Relaxed surfaces of Ba3Y4O9 (R32)

Miller indices refer to the conventional cell with roughly a = 6.1 Å, c = 25.4 Å. A slab's termination, or an adsorbate's site, needn't be the most stable one. Unless it was free, the lattice is the bulk crystal's, which may come from another functional.

A (01-12) slab (9 Ba, 27 O and 12 Y atoms), relaxed in r2SCAN with the first 19 atoms held:
48
Lattice="6.0961 0 0 0 9.1806 0 0 0 29.8122" pbc="T T F"
O 3.429 1.272 12.16
Ba 3.048 7.157 12.776
O 5.704 7.157 12.776
O 3.429 3.86 13.392
Ba 0 4.518 13.586
Y 3.048 1.653 14.302
O 1.27 0.345 14.394
O 1.72 6.275 14.9
Y 0 7.691 14.903
O 4.444 0.092 15.004
O 1.396 3.017 15.424
Y 3.048 4.598 15.525
O 4.768 6.015 15.528
O 4.318 2.763 16.034
Y 0 1.456 16.126
Ba 3.048 7.772 16.842
O 0.381 8.429 17.036
Ba 0 5.133 17.652
O 2.656 5.133 17.652
O 2.559 8.902 7.946
Ba 0.208 0.291 8.169
O 0.566 5.683 8.629
Ba 3.002 6.523 8.612
Y 0.079 3.791 9.619
O 4.629 2.245 9.714
Y 3.157 0.54 9.891
O 1.525 2.121 9.909
O 4.885 8.299 9.941
O 4.487 5.037 10.602
Y 0.039 6.659 10.644
O 1.773 8.047 10.657
Y 3.121 3.428 11.258
O 1.254 4.68 11.287
Ba 0.041 0.644 11.972
O 6.039 1.947 18.273
Ba 3.273 2.511 18.539
O 4.258 7.606 19.139
Y 0.099 8.799 19.157
O 4.822 4.239 19.943
Y 3.041 5.607 19.911
O 1.359 7.201 19.968
O 1.776 0.906 20.089
Y 0.175 2.509 20.341
O 1.586 4.134 20.55
O 4.933 0.765 20.726
Y 3.235 8.603 20.811
Ba 6.08 5.928 21.685
O 3.664 6.701 21.783

A (01-12) slab (18 Ba, 54 O and 24 Y atoms), relaxed in r2SCAN with the first 40 atoms held:
96
Lattice="6.0961 0 0 0 18.3612 0 0 0 30.428" pbc="T T F"
O 3.429 1.272 12.16
O 3.429 10.453 12.16
Ba 3.048 7.157 12.776
O 5.704 7.157 12.776
Ba 3.048 16.337 12.776
O 5.704 16.337 12.776
O 3.429 3.86 13.392
O 3.429 13.041 13.392
Ba 0 4.518 13.586
Ba 0 13.698 13.586
Y 3.048 1.653 14.302
Y 3.048 10.834 14.302
O 1.27 0.345 14.394
O 1.27 9.526 14.394
O 1.72 6.275 14.9
Y 0 7.691 14.903
O 1.72 15.455 14.9
Y 0 16.872 14.903
O 4.444 0.092 15.004
O 4.444 9.273 15.004
O 1.396 3.017 15.424
O 1.396 12.197 15.424
Y 3.048 4.598 15.525
O 4.768 6.015 15.528
Y 3.048 13.779 15.525
O 4.768 15.195 15.528
O 4.318 2.763 16.034
O 4.318 11.944 16.034
Y 0 1.456 16.126
Y 0 10.636 16.126
Ba 3.048 7.772 16.842
Ba 3.048 16.952 16.842
O 0.381 8.429 17.036
O 0.381 17.61 17.036
Ba 0 5.133 17.652
O 2.656 5.133 17.652
Ba 0 14.313 17.652
O 2.656 14.313 17.652
O 0.381 1.836 18.268
O 0.381 11.017 18.268
O 2.539 18.139 7.936
Ba 0.194 0.342 8.146
O 0.569 5.627 8.649
O 0.608 14.862 8.621
Ba 3.007 15.73 8.566
Ba 3.014 6.318 8.898
Y 0.127 12.941 9.587
O 4.602 2.277 9.711
Y 0.086 3.796 9.675
Y 3.154 0.536 9.889
O 4.91 17.524 9.914
O 1.517 2.13 9.978
O 4.579 8.15 9.962
O 1.673 11.442 9.98
O 4.671 11.489 9.998
Y 3.188 9.826 10.098
O 4.435 14.325 10.507
O 4.493 5.032 10.635
Y 0.002 6.743 10.585
O 1.74 8.114 10.551
Y 0.039 15.841 10.615
O 1.788 17.234 10.662
Y 3.121 3.398 11.279
O 1.328 4.777 11.262
Y 3.135 12.731 11.258
O 1.2 13.904 11.3
Ba 0.077 9.884 11.845
Ba 0.046 0.62 11.973
Ba 3.094 2.489 18.455
Ba 3.125 11.586 18.583
O 4.248 7.566 19.128
Y 0.073 18.072 19.149
Y 0.087 8.739 19.17
O 4.376 16.693 19.166
O 4.836 4.236 19.766
Y 3.088 5.629 19.813
Y 3.05 14.726 19.843
O 1.445 16.438 19.793
O 1.386 7.145 19.921
O 4.788 13.356 19.877
Y 0.14 11.644 20.33
O 1.623 9.98 20.43
O 4.721 10.028 20.448
O 4.565 0.978 20.45
Y 0.106 2.573 20.539
O 1.862 3.945 20.514
O 1.531 13.32 20.466
O 1.554 0.832 20.717
Y 3.175 8.529 20.841
Y 3.134 17.674 20.753
Ba 6.062 15.152 21.53
O 3.656 6.608 21.807
O 3.617 15.843 21.779
Ba 6.055 5.74 21.862
Ba 3.242 2.767 22.282
O 5.587 3.331 22.492

A (02-27) slab (15 Ba, 45 O and 20 Y atoms), relaxed in r2SCAN:
80
Lattice="6.0961 0 0 3.048 20.9602 0 0 0 25.3896" pbc="T T F"
O 3.579 2.206 8.343
O 5.628 6.05 8.323
O 4.854 12.875 8.279
Ba 5.834 8.488 8.443
Y 3.192 11.666 8.396
Y 6.147 14.698 8.37
Ba 5.948 3.051 8.495
O 3.301 9.314 8.454
O 4.652 16.332 8.476
Y 3.13 17.836 8.521
O 7.707 16.296 8.636
O 7.915 19.744 8.588
Ba 3.021 6.202 8.698
O 7.751 13.084 8.721
Y 3.18 0.056 8.772
O 4.705 19.532 9.101
O 1.141 1.381 10.055
O 1.748 4.534 10.148
Ba 3.075 14.746 10.283
Ba 6.184 17.546 10.268
O 1.302 7.672 10.361
Y 3.066 20.445 10.374
Y 2.947 2.684 10.457
Y 6.081 5.817 10.545
O 3.461 11.351 10.467
O 5.87 14.766 10.525
O 4.077 0.568 10.722
O 4.747 4.04 10.727
O 4.448 7.424 10.732
Y 2.953 9.14 10.734
Ba 6.14 12.075 10.666
O 2.944 18.077 10.73
O 7.41 10.063 12.081
Ba 3.014 5.538 12.469
Y 5.984 8.465 12.488
O 7.868 13.432 12.456
O 4.134 9.568 12.621
O 3.38 20.286 12.621
O 2.616 2.723 12.695
Ba 6.041 2.723 12.695
Y 3.07 11.652 12.687
Y 6.118 14.755 12.703
O 6.428 6.12 12.768
O 7.182 16.838 12.769
O 4.82 12.975 12.933
Y 2.936 17.942 12.902
Ba 6.063 20.869 12.92
O 4.362 16.343 13.309
O 4.747 1.407 14.663
O 4.077 4.879 14.668
O 5.992 8.33 14.66
Ba 3.092 14.332 14.723
Y 6.001 17.267 14.656
O 7.496 18.982 14.657
Y 3.033 20.59 14.845
Y 2.947 2.763 14.932
O 2.822 11.64 14.864
O 6.51 15.055 14.922
Y 6.114 5.961 15.016
O 4.35 18.735 15.028
Ba 3.136 8.861 15.121
Ba 6.123 11.661 15.107
O 1.748 0.913 15.242
O 1.141 4.065 15.334
O 1.657 6.875 16.289
Y 3.18 5.391 16.618
O 4.703 13.323 16.668
Ba 6.069 20.205 16.692
O 4.867 6.663 16.801
O 4.659 10.111 16.754
Ba 5.948 2.396 16.895
Y 6.178 8.571 16.868
O 1.604 10.074 16.913
O 6.349 17.093 16.936
Ba 2.786 17.919 16.947
O 3.579 3.24 17.047
Y 3.099 11.709 17.019
Y 6.24 14.741 16.993
O 7.902 13.531 17.111
O 8.676 20.356 17.067

A (01-15) slab (9 Ba, 27 O and 12 Y atoms), relaxed in r2SCAN:
48
Lattice="6.0961 0 0 3.048 12.2196 0 0 0 26.3189" pbc="T T F"
O 5.248 1.906 7.912
Y 6.145 3.77 8.074
O 4.936 5.477 8.342
O 3.575 8.723 8.797
O 1.825 4.761 8.868
Y 3.133 6.556 8.884
Ba 5.954 9.545 9.042
O 2.535 0.041 9.456
Ba 6.086 0.163 9.521
Ba 3.321 2.521 9.536
O 7.37 7.476 10.169
O 5.797 3.452 10.252
Y 6.075 5.746 10.409
O 4.109 6.687 10.852
Y 2.949 8.815 10.982
O 7.778 10.604 10.993
O 4.744 10.014 11.497
Y 6.023 11.847 11.564
O 4.252 1.484 11.943
O 1.311 1.115 12.302
Y 5.95 2.818 12.392
O 6.431 5.196 12.488
Ba 2.962 5.579 12.929
O 2.551 8.418 13.159
Ba 6.013 8.418 13.159
Ba 2.962 11.257 13.39
O 6.431 11.64 13.831
Y 2.902 1.798 13.927
O 4.359 3.501 14.017
O 1.204 3.133 14.375
Y 6.023 4.989 14.755
O 4.744 6.822 14.822
O 1.682 6.232 15.326
Y 2.949 8.021 15.337
O 4.109 10.149 15.467
Y 6.075 11.09 15.91
O 2.749 1.165 16.067
O 7.37 9.36 16.15
Ba 6.369 2.095 16.783
Ba 3.037 4.454 16.798
O 5.583 4.575 16.863
Ba 5.954 7.292 17.277
Y 3.133 10.28 17.435
O 3.575 8.113 17.522
O 7.921 12.075 17.45
O 4.936 11.359 17.977
Y 3.097 0.847 18.245
O 2.2 2.711 18.407

A (10-17) slab (12 Ba, 36 O and 16 Y atoms), relaxed in r2SCAN with the first 26 atoms held:
64
Lattice="6.0961 0 0 -3.048 14.9547 0 0 0 27.5535" pbc="T T F"
O 3.429 6.34 11.921
Y 3.048 8.514 11.994
Ba 3.048 12.758 12.036
Y 3.048 4.1 12.2
Ba 0 1.908 12.28
O 2.656 1.908 12.28
Y 0 14.671 12.361
Ba 0 6.014 12.524
Y 0 10.257 12.566
O 0.381 12.432 12.639
O 1.27 8.332 13.292
O 4.768 3.803 13.584
O -1.652 8.876 13.667
O -1.652 14.244 13.887
O 1.72 4.362 13.969
O 1.27 14.788 14.261
O 0.381 10.689 14.914
Ba 3.048 2.152 15.03
Y 0 12.863 14.987
Y 0 8.449 15.193
O -0.392 6.257 15.273
Ba 3.048 6.257 15.273
Y 0 4.065 15.354
Ba 3.048 10.362 15.517
O 0.381 1.826 15.633
Y 3.048 14.606 15.56
Ba -0.671 7.737 7.886
O 4.303 5.333 8.177
O -0.966 10.285 8.277
O 0.315 1.865 8.731
O 0.906 6.137 8.787
Y -0.114 4.146 9.04
O 2.691 12.53 9.14
Y 3.091 14.708 9.282
Y 3.319 10.331 9.366
Ba 2.945 1.982 9.585
Y 2.863 5.964 9.594
Ba 0.139 12.075 9.606
O 3.382 8.128 9.66
O 1.654 4.116 10.481
O -1.303 14.446 10.492
O 4.641 3.739 10.647
O 1.737 14.925 10.902
O 1.628 10.2 11.074
O -1.695 10.576 11.243
O -1.695 12.544 16.311
O 1.628 12.92 16.48
O 1.737 8.195 16.651
O 1.593 4.426 16.907
O 4.702 4.05 17.073
O -1.303 8.674 17.062
O 0.334 0.038 17.894
Ba 0.139 11.045 17.948
Y -0.185 2.202 17.96
Ba -0.103 6.183 17.968
Y 3.319 12.789 18.187
Y 3.091 8.412 18.271
O 2.691 10.591 18.414
Y 2.934 4.019 18.514
O 3.954 2.029 18.766
O 3.363 6.3 18.823
O -0.966 12.835 19.276
O 1.255 2.833 19.377
Ba 2.378 0.429 19.668
